Relaxed point defects in Pb2SbI (R-3m)

Each is one defect in a periodic cell, named by the atoms that it adds and removes. Nearby atoms may have rearranged, and its site needn't be the most stable one. Unless it was free, the lattice is the bulk crystal's, which may come from another functional.

One interstitial Pt atom (I12Pb24PtSb12), relaxed in r2SCAN+rVV10:
49
Lattice="-9.2028 2.6566 -7.7628 -2.3007 -9.2981 -7.7628 -11.5035 1.3283 7.7628" pbc="T T T"
I -11.535 -4.011 -11.571
Pb -6.953 -6.684 -9.424
Pb -11.5 -6.633 -9.423
Pb -9.25 -2.681 -9.423
Pb -13.799 -2.675 -9.326
Sb -9.204 -5.311 -7.778
Sb -18.391 -5.287 -7.734
Sb -13.811 -5.346 -7.696
Sb -16.11 -1.332 -7.707
Sb -11.487 -1.313 -7.694
Sb -9.273 2.624 -7.699
Pb -9.199 -7.92 -6.137
Pb -20.755 -4.022 -6.134
Pb -16.089 -4.001 -6.084
Pb -11.462 -4.009 -6.126
Pb -13.779 0.007 -6.065
Pb -4.615 -7.908 -6.036
Pb -6.849 -3.948 -6.044
Pb -9.152 -0.033 -6.042
I -18.601 -2.77 -3.906
I -13.655 -2.783 -3.86
I -11.504 1.32 -3.874
I -16.134 1.538 -3.872
I -16.087 -6.624 -3.801
I -11.489 -6.64 -3.832
I -6.867 -6.631 -3.827
I -4.613 -2.673 -3.765
I -9.18 -2.634 -3.83
I -6.942 1.313 -3.808
Pb -16.15 -1.337 -2.458
Pb -9.191 -5.327 -1.663
Pb -2.316 -1.342 -1.682
Pb -13.757 -5.341 -1.579
Pb -11.474 -1.376 -1.643
Pb -6.923 -1.32 -1.567
Pb -18.412 2.712 -1.574
Pb -13.819 2.696 -1.646
Sb -16.136 -4.002 -0.088
Sb -18.414 -0.02 -0.073
Sb -11.456 -4.002 0.018
Sb -13.71 0.054 -0.029
Sb -9.237 0.016 0.058
Sb -4.58 -0.009 0.066
Pt -16.001 -1.302 0.222
Pb -13.827 -2.66 1.675
Pb -9.209 -2.624 1.678
Pb -16.109 1.273 1.697
Pb -11.52 1.321 1.793
I -11.481 -1.331 3.958
